Relaxed crystal structures

Zn2InN (R-3m), relaxed in r2SCAN:
{"group": "R-3m", "cell": {"a": 3.178, "c": 22.405}, "sites": [["Zn", "6c", 0, 0, 0.1214], ["In", "3a", 0, 0, 0], ["N", "3b", 0, 0, 0.5]]}

Zn2InN (P3m1), relaxed in r2SCAN:
{"group": "P3m1", "cell": {"a": 3.315, "c": 7.357}, "sites": [["N", "1a", 0, 0, 0], ["Zn", "1b", "1/3", "2/3", 0.955], ["Zn", "1a", 0, 0, 0.2588], ["In", "1c", "2/3", "1/3", 0.5616]]}

Zn2InN (Pmm2), relaxed in r2SCAN:
{"group": "Pmm2", "cell": {"a": 3.7, "b": 3.703, "c": 87.156}, "sites": [["In", "1a", 0, 0, 0], ["N", "1c", 0.5, 0, 0.0139], ["In", "1d", 0.5, 0.5, 0.0275], ["N", "1b", 0, 0.5, 0.0407], ["In", "1a", 0, 0, 0.0542], ["N", "1c", 0.5, 0, 0.0674], ["In", "1d", 0.5, 0.5, 0.0809], ["N", "1b", 0, 0.5, 0.0941], ["In", "1a", 0, 0, 0.1076], ["N", "1c", 0.5, 0, 0.1208], ["In", "1d", 0.5, 0.5, 0.1343], ["N", "1b", 0, 0.5, 0.1476], ["In", "1a", 0, 0, 0.161], ["N", "1c", 0.5, 0, 0.1743], ["In", "1d", 0.5, 0.5, 0.1876], ["N", "1b", 0, 0.5, 0.201], ["In", "1a", 0, 0, 0.2143], ["N", "1c", 0.5, 0, 0.2277], ["In", "1d", 0.5, 0.5, 0.241], ["N", "1b", 0, 0.5, 0.2544], ["In", "1a", 0, 0, 0.2677], ["N", "1c", 0.5, 0, 0.2811], ["In", "1d", 0.5, 0.5, 0.2944], ["N", "1b", 0, 0.5, 0.3078], ["In", "1a", 0, 0, 0.3211], ["N", "1c", 0.5, 0, 0.3345], ["In", "1d", 0.5, 0.5, 0.3478], ["N", "1b", 0, 0.5, 0.3612], ["In", "1a", 0, 0, 0.3744], ["N", "1c", 0.5, 0, 0.3879], ["In", "1d", 0.5, 0.5, 0.4011], ["N", "1b", 0, 0.5, 0.4146], ["In", "1a", 0, 0, 0.4278], ["N", "1c", 0.5, 0, 0.4414], ["In", "1d", 0.5, 0.5, 0.4545], ["N", "1b", 0, 0.5, 0.4682], ["In", "1a", 0, 0, 0.4812], ["N", "1c", 0.5, 0, 0.495], ["In", "1d", 0.5, 0.5, 0.508], ["N", "1b", 0, 0.5, 0.5232], ["Zn", "1a", 0, 0, 0.5336], ["Zn", "1d", 0.5, 0.5, 0.5427], ["Zn", "1b", 0, 0.5, 0.5643], ["Zn", "1c", 0.5, 0, 0.5625], ["Zn", "1a", 0, 0, 0.586], ["Zn", "1d", 0.5, 0.5, 0.5865], ["Zn", "1b", 0, 0.5, 0.6089], ["Zn", "1c", 0.5, 0, 0.609], ["Zn", "1a", 0, 0, 0.6317], ["Zn", "1d", 0.5, 0.5, 0.6317], ["Zn", "1b", 0, 0.5, 0.6545], ["Zn", "1c", 0.5, 0, 0.6547], ["Zn", "1a", 0, 0, 0.6775], ["Zn", "1d", 0.5, 0.5, 0.6775], ["Zn", "1b", 0, 0.5, 0.7004], ["Zn", "1c", 0.5, 0, 0.7004], ["Zn", "1a", 0, 0, 0.7232], ["Zn", "1d", 0.5, 0.5, 0.7232], ["Zn", "1b", 0, 0.5, 0.7461], ["Zn", "1c", 0.5, 0, 0.7461], ["Zn", "1a", 0, 0, 0.7689], ["Zn", "1d", 0.5, 0.5, 0.769], ["Zn", "1b", 0, 0.5, 0.7918], ["Zn", "1c", 0.5, 0, 0.7918], ["Zn", "1a", 0, 0, 0.8146], ["Zn", "1d", 0.5, 0.5, 0.8146], ["Zn", "1b", 0, 0.5, 0.8375], ["Zn", "1c", 0.5, 0, 0.8374], ["Zn", "1a", 0, 0, 0.8604], ["Zn", "1d", 0.5, 0.5, 0.8603], ["Zn", "1b", 0, 0.5, 0.8833], ["Zn", "1c", 0.5, 0, 0.8833], ["Zn", "1a", 0, 0, 0.9061], ["Zn", "1d", 0.5, 0.5, 0.9062], ["Zn", "1b", 0, 0.5, 0.9287], ["Zn", "1c", 0.5, 0, 0.929], ["Zn", "1a", 0, 0, 0.9512], ["Zn", "1d", 0.5, 0.5, 0.9519], ["Zn", "1b", 0, 0.5, 0.9756], ["Zn", "1c", 0.5, 0, 0.9733]]}

Zn2InN (Pmc21), relaxed in r2SCAN:
{"group": "Pmc2_1", "cell": {"a": 3.551, "b": 60.661, "c": 5.682}, "sites": [["In", "2a", 0, 0.0169, -0.0008], ["N", "2a", 0, 0.0169, 0.3805], ["In", "2b", 0.5, 0.0339, 0.4992], ["N", "2b", 0.5, 0.0338, 0.8805], ["In", "2b", 0.5, 0.0676, -0.0007], ["N", "2b", 0.5, 0.0677, 0.3806], ["In", "2a", 0, 0.0847, 0.4993], ["N", "2a", 0, 0.0846, 0.8806], ["In", "2a", 0, 0.1184, -0.0005], ["N", "2a", 0, 0.1186, 0.3809], ["In", "2b", 0.5, 0.1355, 0.4996], ["N", "2b", 0.5, 0.1353, 0.8808], ["In", "2b", 0.5, 0.169, -0.0002], ["N", "2b", 0.5, 0.1695, 0.3811], ["In", "2a", 0, 0.1864, 0.5], ["N", "2a", 0, 0.1858, 0.8807], ["In", "2a", 0, 0.2196, -0.003], ["N", "2a", 0, 0.2205, 0.3797], ["In", "2b", 0.5, 0.2385, 0.4942], ["N", "2b", 0.5, 0.2359, 0.8739], ["Zn", "2a", 0, 0.2751, 0.35], ["Zn", "2b", 0.5, 0.2658, 0.9906], ["Zn", "2b", 0.5, 0.2953, 0.6326], ["Zn", "2a", 0, 0.2973, 0.9672], ["Zn", "2a", 0, 0.3171, 0.3619], ["Zn", "2b", 0.5, 0.3319, 1.0425], ["Zn", "2b", 0.5, 0.3392, 0.5911], ["Zn", "2a", 0, 0.3612, 0.8409], ["Zn", "2a", 0, 0.36, 0.3165], ["Zn", "2b", 0.5, 0.3844, 1.087], ["Zn", "2b", 0.5, 0.3842, 0.5776], ["Zn", "2a", 0, 0.4072, 0.8304], ["Zn", "2a", 0, 0.4081, 0.3326], ["Zn", "2b", 0.5, 0.4307, 1.0794], ["Zn", "2b", 0.5, 0.4307, 0.5812], ["Zn", "2a", 0, 0.4536, 0.8314], ["Zn", "2a", 0, 0.454, 0.3311], ["Zn", "2b", 0.5, 0.4768, 1.0792], ["Zn", "2b", 0.5, 0.4769, 0.583], ["Zn", "2a", 0, 0.4997, 0.3307]]}

Zn2InN (P3), relaxed in r2SCAN:
{"group": "P3", "cell": {"a": 7.06, "c": 28.218}, "sites": [["N", "1b", "1/3", "2/3", 0], ["N", "3d", 0.8234, 0.6636, 0.0084], ["In", "1c", "2/3", "1/3", 0.0352], ["In", "3d", 0.1739, 0.3342, 0.0322], ["N", "1c", "2/3", "1/3", 0.1113], ["N", "3d", 0.1698, 0.3345, 0.109], ["In", "1b", "1/3", "2/3", 0.1349], ["In", "3d", 0.8318, 0.6681, 0.1348], ["N", "1b", "1/3", "2/3", 0.2115], ["N", "3d", 0.8328, 0.6674, 0.2115], ["In", "1c", "2/3", "1/3", 0.2364], ["In", "3d", 0.1676, 0.3335, 0.2368], ["N", "1c", "2/3", "1/3", 0.3133], ["N", "3d", 0.1679, 0.334, 0.3135], ["In", "1b", "1/3", "2/3", 0.339], ["In", "3d", 0.8325, 0.667, 0.3384], ["N", "1b", "1/3", "2/3", 0.4161], ["N", "3d", 0.8306, 0.6677, 0.4152], ["In", "1c", "2/3", "1/3", 0.441], ["In", "3d", 0.1712, 0.3346, 0.4425], ["Zn", "3d", 0.7573, 0.8125, 0.5357], ["Zn", "3d", 0.9131, 0.5235, 0.5304], ["Zn", "1a", 0, 0, 0.6136], ["Zn", "3d", 0.4313, 0.1405, 0.6111], ["Zn", "3d", 0.5674, 0.8549, 0.6131], ["Zn", "1b", "1/3", "2/3", 0.6926], ["Zn", "3d", 0.7617, 0.8093, 0.6941], ["Zn", "3d", 0.9045, 0.5236, 0.6932], ["Zn", "1a", 0, 0, 0.7764], ["Zn", "3d", 0.4278, 0.1422, 0.7749], ["Zn", "3d", 0.5739, 0.8612, 0.7749], ["Zn", "1b", "1/3", "2/3", 0.8493], ["Zn", "3d", 0.7633, 0.8167, 0.8591], ["Zn", "3d", 0.8962, 0.5195, 0.8574], ["Zn", "3d", 0.3819, 0.1327, 0.9399], ["Zn", "3d", 0.5479, 0.863, 0.9303]]}

Zn2InN (P1), relaxed in r2SCAN:
{"group": "P1", "cell": {"a": 5.126, "b": 4.923, "c": 48.167, "alpha": 91.45, "beta": 91.53, "gamma": 90.35}, "sites": [["In", "1a", 0, 0, 0], ["In", "1a", 0.4808, 0.5232, 0.0001], ["N", "1a", 0.2469, 0.268, 0.0259], ["N", "1a", 0.7472, 0.7684, 0.0267], ["In", "1a", 0.5041, 0.0254, 0.0525], ["In", "1a", 0.0033, 0.524, 0.0525], ["N", "1a", 0.7602, 0.2811, 0.0782], ["N", "1a", 0.2602, 0.781, 0.0781], ["In", "1a", 0.0167, 0.037, 0.1041], ["In", "1a", 0.5168, 0.538, 0.1041], ["N", "1a", 0.2732, 0.2939, 0.1298], ["N", "1a", 0.7732, 0.7939, 0.1299], ["In", "1a", 0.5297, 0.0505, 0.1557], ["In", "1a", 0.0298, 0.5502, 0.1557], ["N", "1a", 0.7863, 0.3068, 0.1815], ["N", "1a", 0.2863, 0.8068, 0.1815], ["In", "1a", 0.0428, 0.0631, 0.2073], ["In", "1a", 0.5428, 0.5632, 0.2073], ["N", "1a", 0.2993, 0.3196, 0.2332], ["N", "1a", 0.7993, 0.8196, 0.2332], ["In", "1a", 0.5558, 0.076, 0.2588], ["In", "1a", 0.0558, 0.576, 0.2588], ["N", "1a", 0.8123, 0.3324, 0.2849], ["N", "1a", 0.3124, 0.8325, 0.2849], ["In", "1a", 0.0688, 0.0888, 0.3104], ["In", "1a", 0.5688, 0.5888, 0.3104], ["N", "1a", 0.3252, 0.3454, 0.3365], ["N", "1a", 0.8256, 0.8452, 0.3365], ["In", "1a", 0.5818, 0.1016, 0.362], ["In", "1a", 0.0818, 0.6016, 0.3621], ["N", "1a", 0.8379, 0.3579, 0.3883], ["N", "1a", 0.339, 0.8584, 0.3883], ["In", "1a", 0.0948, 0.1144, 0.4136], ["In", "1a", 0.5948, 0.6144, 0.4136], ["N", "1a", 0.3482, 0.3732, 0.44], ["N", "1a", 0.8548, 0.8687, 0.44], ["In", "1a", 0.6075, 0.1269, 0.464], ["In", "1a", 0.1082, 0.6276, 0.4664], ["N", "1a", 0.8658, 0.3843, 0.4937], ["N", "1a", 0.3643, 0.8843, 0.4937], ["Zn", "1a", 0.1201, 0.1393, 0.5135], ["Zn", "1a", 0.6217, 0.141, 0.52], ["Zn", "1a", 0.3765, 0.6342, 0.5284], ["Zn", "1a", 0.8711, 0.6518, 0.5284], ["Zn", "1a", 0.3764, 0.2019, 0.563], ["Zn", "1a", 0.8889, 0.101, 0.563], ["Zn", "1a", 0.1362, 0.655, 0.5773], ["Zn", "1a", 0.6363, 0.6554, 0.5778], ["Zn", "1a", 0.1445, 0.1636, 0.6101], ["Zn", "1a", 0.6444, 0.1633, 0.6097], ["Zn", "1a", 0.3983, 0.6787, 0.6251], ["Zn", "1a", 0.8983, 0.6559, 0.6251], ["Zn", "1a", 0.4069, 0.1906, 0.6573], ["Zn", "1a", 0.906, 0.1606, 0.6573], ["Zn", "1a", 0.1602, 0.6795, 0.6726], ["Zn", "1a", 0.6603, 0.6793, 0.6727], ["Zn", "1a", 0.1683, 0.1877, 0.7046], ["Zn", "1a", 0.6684, 0.1876, 0.7047], ["Zn", "1a", 0.4224, 0.6995, 0.7201], ["Zn", "1a", 0.922, 0.6837, 0.7201], ["Zn", "1a", 0.4302, 0.2056, 0.752], ["Zn", "1a", 0.9304, 0.1941, 0.752], ["Zn", "1a", 0.1841, 0.704, 0.7672], ["Zn", "1a", 0.6841, 0.7034, 0.7673], ["Zn", "1a", 0.1922, 0.2116, 0.7995], ["Zn", "1a", 0.6923, 0.2117, 0.7998], ["Zn", "1a", 0.446, 0.7238, 0.8143], ["Zn", "1a", 0.946, 0.7069, 0.8143], ["Zn", "1a", 0.4543, 0.2215, 0.8474], ["Zn", "1a", 0.9543, 0.2254, 0.8474], ["Zn", "1a", 0.2077, 0.7278, 0.8612], ["Zn", "1a", 0.7078, 0.7255, 0.8613], ["Zn", "1a", 0.2164, 0.2349, 0.8951], ["Zn", "1a", 0.7166, 0.2361, 0.8961], ["Zn", "1a", 0.4671, 0.7468, 0.908], ["Zn", "1a", 0.972, 0.7308, 0.908], ["Zn", "1a", 0.4776, 0.2225, 0.9446], ["Zn", "1a", 0.9823, 0.2701, 0.9446], ["Zn", "1a", 0.2309, 0.7517, 0.9559], ["Zn", "1a", 0.7304, 0.7452, 0.9536]]}

Zn2InN (P1), relaxed in r2SCAN:
{"group": "P1", "cell": {"a": 5.104, "b": 4.863, "c": 49.337, "alpha": 91.3, "beta": 87.92, "gamma": 90.14}, "sites": [["In", "1a", 0, 0, 0], ["In", "1a", 0.5028, 0.5007, 0], ["N", "1a", 0.2603, 0.7446, -0.0255], ["N", "1a", 0.7606, 1.2442, -0.0262], ["In", "1a", 0.483, 0.0122, 0.0509], ["In", "1a", -0.016, 0.5119, 0.0509], ["N", "1a", 0.7424, -0.2438, 0.0255], ["N", "1a", 0.2425, 0.2562, 0.0254], ["In", "1a", -0.0344, 0.0238, 0.1019], ["In", "1a", 0.4658, 0.5237, 0.1019], ["N", "1a", 0.2246, -0.2321, 0.0764], ["N", "1a", 0.7246, 0.2679, 0.0764], ["In", "1a", 0.4478, 0.0355, 0.1528], ["In", "1a", -0.0522, 0.5355, 0.1528], ["N", "1a", 1.2067, 0.2796, 0.1274], ["N", "1a", 0.7067, 0.7796, 0.1274], ["In", "1a", -0.07, 0.0472, 0.2038], ["In", "1a", 0.43, 0.5472, 0.2038], ["N", "1a", 0.6889, 0.2913, 0.1784], ["N", "1a", 1.1889, 0.7914, 0.1784], ["In", "1a", 0.4121, 0.0589, 0.2547], ["In", "1a", -0.0879, 0.5589, 0.2548], ["N", "1a", 1.171, 0.3031, 0.2294], ["N", "1a", 0.671, 0.803, 0.2294], ["In", "1a", -0.1057, 0.0706, 0.3057], ["In", "1a", 0.3942, 0.5706, 0.3057], ["N", "1a", 0.6531, 0.3146, 0.2804], ["N", "1a", 1.1531, 0.815, 0.2804], ["In", "1a", 0.3765, 0.0823, 0.3565], ["In", "1a", -0.1238, 0.5822, 0.3568], ["N", "1a", 1.135, 0.3272, 0.3314], ["N", "1a", 0.6355, 0.8258, 0.3314], ["In", "1a", -0.1415, 0.0937, 0.4079], ["In", "1a", 0.358, 0.5937, 0.4073], ["N", "1a", 0.6175, 0.3358, 0.3824], ["N", "1a", 1.1172, 0.8406, 0.3824], ["In", "1a", 0.3395, 0.1018, 0.457], ["In", "1a", -0.1706, 0.5957, 0.4614], ["N", "1a", 1.0958, 0.3595, 0.4334], ["N", "1a", 0.6034, 0.8403, 0.4333], ["Zn", "1a", 0.0718, -0.0048, 0.5018], ["Zn", "1a", 0.5838, 0.255, 0.5013], ["Zn", "1a", 0.3441, 0.0478, 0.5463], ["Zn", "1a", 0.8409, 0.2288, 0.5458], ["Zn", "1a", 0.2059, 0.543, 0.5261], ["Zn", "1a", 0.6977, 0.722, 0.523], ["Zn", "1a", 0.1207, 0.2017, 0.5914], ["Zn", "1a", 0.6227, 0.092, 0.5913], ["Zn", "1a", 0.4472, 0.5857, 0.5747], ["Zn", "1a", 0.9483, 0.7042, 0.5732], ["Zn", "1a", 0.3766, 0.1521, 0.6375], ["Zn", "1a", 0.8764, 0.1562, 0.6375], ["Zn", "1a", 0.144, 0.6499, 0.6227], ["Zn", "1a", 0.6445, 0.6536, 0.6226], ["Zn", "1a", 0.1124, 0.1721, 0.6839], ["Zn", "1a", 0.613, 0.1543, 0.684], ["Zn", "1a", 0.3709, 0.6511, 0.6694], ["Zn", "1a", 0.8711, 0.6682, 0.6691], ["Zn", "1a", 0.347, 0.1711, 0.7302], ["Zn", "1a", 0.8467, 0.1753, 0.7303], ["Zn", "1a", 0.1029, 0.6657, 0.7158], ["Zn", "1a", 0.6034, 0.675, 0.7157], ["Zn", "1a", 0.0809, 0.1898, 0.7763], ["Zn", "1a", 0.5816, 0.18, 0.7764], ["Zn", "1a", 0.3366, 0.678, 0.7626], ["Zn", "1a", 0.8368, 0.6852, 0.7623], ["Zn", "1a", 0.3151, 0.1943, 0.8222], ["Zn", "1a", 0.8153, 0.1934, 0.8226], ["Zn", "1a", 0.069, 0.6857, 0.8096], ["Zn", "1a", 0.57, 0.696, 0.8097], ["Zn", "1a", 0.0484, 0.1983, 0.8686], ["Zn", "1a", 0.5492, 0.1986, 0.8685], ["Zn", "1a", 0.3027, 0.6941, 0.8579], ["Zn", "1a", 0.8027, 0.7006, 0.857], ["Zn", "1a", 0.2831, 0.2336, 0.9146], ["Zn", "1a", 0.7822, 0.2293, 0.9165], ["Zn", "1a", 0.034, 0.7249, 0.9062], ["Zn", "1a", 0.5379, 0.7285, 0.9064], ["Zn", "1a", 0.5009, -0.0008, 0.9564], ["Zn", "1a", 0.0327, 0.4809, 0.9565]]}

Zn2InN (P1), relaxed in r2SCAN:
{"group": "P1", "cell": {"a": 5.1, "b": 4.844, "c": 50.043, "alpha": 91.65, "beta": 87.08, "gamma": 90}, "sites": [["In", "1a", 0, 0, 0], ["In", "1a", 0.5028, 0.501, 0], ["N", "1a", 0.2642, 0.7428, 0.9747], ["N", "1a", 0.7643, 0.243, 0.974], ["In", "1a", 0.4757, 0.0156, 0.0505], ["In", "1a", 0.9768, 0.5152, 0.0505], ["N", "1a", 0.7389, 0.7579, 0.0252], ["N", "1a", 0.2389, 0.2578, 0.025], ["In", "1a", 0.951, 0.0303, 0.1009], ["In", "1a", 0.4512, 0.5302, 0.1009], ["N", "1a", 0.2137, 0.7728, 0.0756], ["N", "1a", 0.7137, 0.2728, 0.0756], ["In", "1a", 0.4259, 0.0452, 0.1513], ["In", "1a", 0.926, 0.5452, 0.1513], ["N", "1a", 0.1886, 0.2877, 0.1261], ["N", "1a", 0.6886, 0.7877, 0.1261], ["In", "1a", 0.9008, 0.0601, 0.2018], ["In", "1a", 0.4008, 0.5601, 0.2018], ["N", "1a", 0.6634, 0.3027, 0.1765], ["N", "1a", 0.1634, 0.8027, 0.1765], ["In", "1a", 0.3756, 0.0751, 0.2522], ["In", "1a", 0.8756, 0.5751, 0.2522], ["N", "1a", 0.1382, 0.3176, 0.227], ["N", "1a", 0.6382, 0.8176, 0.227], ["In", "1a", 0.8504, 0.09, 0.3027], ["In", "1a", 0.3504, 0.59, 0.3026], ["N", "1a", 0.613, 0.3326, 0.2775], ["N", "1a", 0.113, 0.8326, 0.2775], ["In", "1a", 0.3252, 0.105, 0.3531], ["In", "1a", 0.8252, 0.605, 0.3531], ["N", "1a", 0.0879, 0.3475, 0.3279], ["N", "1a", 0.5877, 0.8476, 0.3279], ["In", "1a", 0.7999, 0.12, 0.4036], ["In", "1a", 0.3001, 0.62, 0.4035], ["N", "1a", 0.5629, 0.3626, 0.3784], ["N", "1a", 0.0622, 0.8624, 0.3784], ["Zn", "1a", 0.2779, 0.1325, 0.447], ["Zn", "1a", 0.7794, 0.6324, 0.4451], ["N", "1a", 0.0392, 0.3765, 0.4291], ["N", "1a", 0.5353, 0.8786, 0.4291], ["In", "1a", 0.0089, 0.8763, 0.4907], ["In", "1a", 0.5059, 0.4126, 0.4907], ["Zn", "1a", 0.4791, 0.1487, 0.5452], ["Zn", "1a", 0.9793, 0.1665, 0.545], ["Zn", "1a", 0.2343, 0.6558, 0.5351], ["Zn", "1a", 0.7344, 0.6555, 0.5355], ["Zn", "1a", 0.2047, 0.1619, 0.5933], ["Zn", "1a", 0.7051, 0.1634, 0.5933], ["Zn", "1a", 0.4609, 0.6696, 0.5811], ["Zn", "1a", 0.9616, 0.6467, 0.5809], ["Zn", "1a", 0.4314, 0.1778, 0.6402], ["Zn", "1a", 0.9314, 0.1753, 0.6401], ["Zn", "1a", 0.1879, 0.6716, 0.6268], ["Zn", "1a", 0.6886, 0.6726, 0.6267], ["Zn", "1a", 0.158, 0.1916, 0.6868], ["Zn", "1a", 0.6581, 0.1931, 0.6868], ["Zn", "1a", 0.4152, 0.6929, 0.6727], ["Zn", "1a", 0.9153, 0.682, 0.6726], ["Zn", "1a", 0.385, 0.2065, 0.733], ["Zn", "1a", 0.8849, 0.2031, 0.733], ["Zn", "1a", 0.1418, 0.6982, 0.7187], ["Zn", "1a", 0.6423, 0.7024, 0.7187], ["Zn", "1a", 0.1116, 0.2151, 0.7787], ["Zn", "1a", 0.6121, 0.2172, 0.7788], ["Zn", "1a", 0.3686, 0.7159, 0.7653], ["Zn", "1a", 0.8689, 0.7076, 0.7649], ["Zn", "1a", 0.3394, 0.2308, 0.8242], ["Zn", "1a", 0.8385, 0.232, 0.8246], ["Zn", "1a", 0.0951, 0.7256, 0.8122], ["Zn", "1a", 0.5955, 0.7311, 0.8121], ["Zn", "1a", 0.0662, 0.2566, 0.8698], ["Zn", "1a", 0.5664, 0.2597, 0.8702], ["Zn", "1a", 0.3214, 0.7585, 0.8599], ["Zn", "1a", 0.8219, 0.7482, 0.8589], ["Zn", "1a", 0.2926, 0.2231, 0.9154], ["Zn", "1a", 0.792, 0.2306, 0.9173], ["Zn", "1a", 0.045, 0.729, 0.9077], ["Zn", "1a", 0.5488, 0.7289, 0.9074], ["Zn", "1a", 0.5062, 0.9984, 0.9569], ["Zn", "1a", 0.0391, 0.478, 0.9569]]}

Zn2InN (P21/m), relaxed in r2SCAN:
{"group": "P2_1/m", "cell": {"a": 5.909, "b": 3.334, "c": 39.854, "beta": 87.99}, "sites": [["Zn", "2e", 0.0313, 0.25, 0.4735], ["Zn", "2e", 0.2858, 0.25, 0.8317], ["Zn", "2e", 0.2136, 0.25, 0.1681], ["Zn", "2e", 0.6296, 0.25, 0.7799], ["Zn", "2e", 0.6032, 0.25, 0.9302], ["Zn", "2e", 0.5801, 0.25, 0.0198], ["Zn", "2e", 0.5558, 0.25, 0.1213], ["Zn", "2e", 0.6553, 0.25, 0.507], ["Zn", "2e", 0.9447, 0.25, 0.8788], ["Zn", "2e", 0.919, 0.25, 0.9803], ["Zn", "2e", 0.8968, 0.25, 0.0697], ["Zn", "2e", 0.8699, 0.25, 0.2203], ["In", "2e", 0.3394, 0.25, 0.6389], ["In", "2e", 0.3161, 0.25, 0.7204], ["In", "2e", 0.1865, 0.25, 0.2788], ["In", "2e", 0.3025, 0.25, 0.559], ["In", "2e", 0.1542, 0.25, 0.3549], ["In", "2e", 0.7856, 0.25, 0.5799], ["N", "2e", 0.3002, 0.25, 0.7814], ["N", "2e", 0.1996, 0.25, 0.2184], ["N", "2e", 0.6173, 0.25, 0.8566], ["N", "2e", 0.5675, 0.25, 0.0698], ["N", "2e", 0.9325, 0.25, 0.9302], ["N", "2e", 0.8825, 0.25, 0.1435]]}

Zn3N2 (R-3m), no spin, relaxed in r2SCAN:
{"group": "R-3m", "cell": {"a": 3.469, "c": 18.637}, "sites": [["Zn", "3a", 0, 0, 0], ["Zn", "6c", 0, 0, 0.2192], ["N", "6c", 0, 0, 0.0982]]}
